Relaxed structures from a DFT study of gaseous GaCl3(OMe2); name: trichloro(dimethyl ether)gallium

They can include metastable forms and fragments. An ion may have rearranged or come apart. Learned potentials proposed many of the starting structures.

The neutral form of GaCl3(OMe2) (2 C, 3 Cl, 1 Ga, 6 H and 1 O atoms, singlet), relaxed in ωB97X-D3(BJ):
13
pbc="F F F"
Ga -0.752 0.928 -1.345
Cl 0.784 1.306 -2.788
Cl -1.981 -0.806 -1.685
Cl -1.723 2.627 -0.477
C 1.228 -0.852 -0.08
O 0.325 0.228 0.225
C -0.423 0.005 1.436
H 1.931 -0.968 0.758
H 0.66 -1.78 -0.242
H 1.768 -0.572 -0.992
H -1.051 0.89 1.594
H 0.285 -0.113 2.269
H -1.051 -0.893 1.328

The cation of GaCl3(OMe2) (2 C, 3 Cl, 1 Ga, 6 H and 1 O atoms, charge +1, doublet), relaxed in ωB97X-D3(BJ):
13
pbc="F F F"
Ga -0.629 0.895 -1.365
Cl 0.609 0.911 -3.034
Cl -2.8 0.441 -1.332
Cl -1.613 2.649 -0.43
C 1.458 -0.763 -0.037
O 0.155 -0.109 0.065
C -0.498 -0.291 1.355
H 2.118 -0.337 0.731
H 1.315 -1.841 0.114
H 1.85 -0.56 -1.04
H -1.459 0.235 1.322
H 0.147 0.137 2.135
H -0.655 -1.367 1.517

The anion of GaCl3(OMe2) (2 C, 3 Cl, 1 Ga, 6 H and 1 O atoms, charge -1, doublet), relaxed in ωB97X-D3(BJ):
13
pbc="F F F"
Ga 1.108 -2.862 0.514
Cl 2.533 -1.38 -0.404
Cl 0.119 -1.833 2.256
Cl -0.495 -3.264 -1.013
C 0.258 1.761 0.528
O -0.796 1.72 -0.413
C -1.034 0.394 -0.86
H 0.031 1.146 1.419
H 0.388 2.812 0.832
H 1.203 1.384 0.096
H -0.141 -0.037 -1.347
H -1.314 -0.272 -0.024
H -1.86 0.433 -1.585

The neutral form of GaCl2(OMe2) (2 C, 2 Cl, 1 Ga, 6 H and 1 O atoms, doublet), relaxed in ωB97X-D3(BJ):
12
pbc="F F F"
Ga -1.976 0.367 -0.547
Cl -1.698 2.07 -1.886
Cl -2.087 0.914 1.579
C 0.211 -1.449 0.362
O 0.029 -0.295 -0.469
C 1.018 0.717 -0.217
H 1.192 -1.882 0.159
H -0.57 -2.161 0.099
H 0.121 -1.172 1.415
H 2.008 0.293 -0.401
H 0.819 1.532 -0.908
H 0.934 1.066 0.815

The cation of GaCl2(OMe2) (2 C, 2 Cl, 1 Ga, 6 H and 1 O atoms, charge +1, singlet), relaxed in ωB97X-D3(BJ):
12
pbc="F F F"
Ga -1.758 0.702 -0.393
Cl -1.623 2.472 -1.451
Cl -3.228 -0.537 0.364
C 0.198 -1.226 0.745
O -0.028 0.013 -0.003
C 1.215 0.662 -0.428
H 0.735 -1.917 0.096
H -0.775 -1.626 1.016
H 0.779 -0.98 1.633
H 1.751 -0.031 -1.074
H 0.944 1.565 -0.969
H 1.79 0.902 0.465

The anion of GaCl2(OMe2) (2 C, 2 Cl, 1 Ga, 6 H and 1 O atoms, charge -1, singlet), relaxed in ωB97X-D3(BJ):
12
pbc="F F F"
Ga -2.242 -2.26 -2.14
Cl -2.071 -1.984 0.205
Cl -0.598 -0.675 -2.774
C 1.379 -0.269 0.587
O 1.074 1.068 0.942
C -0.228 1.421 0.506
H 1.32 -0.413 -0.498
H 2.394 -0.471 0.937
H 0.677 -0.972 1.052
H -0.395 2.46 0.799
H -0.323 1.318 -0.581
H -0.987 0.777 0.966
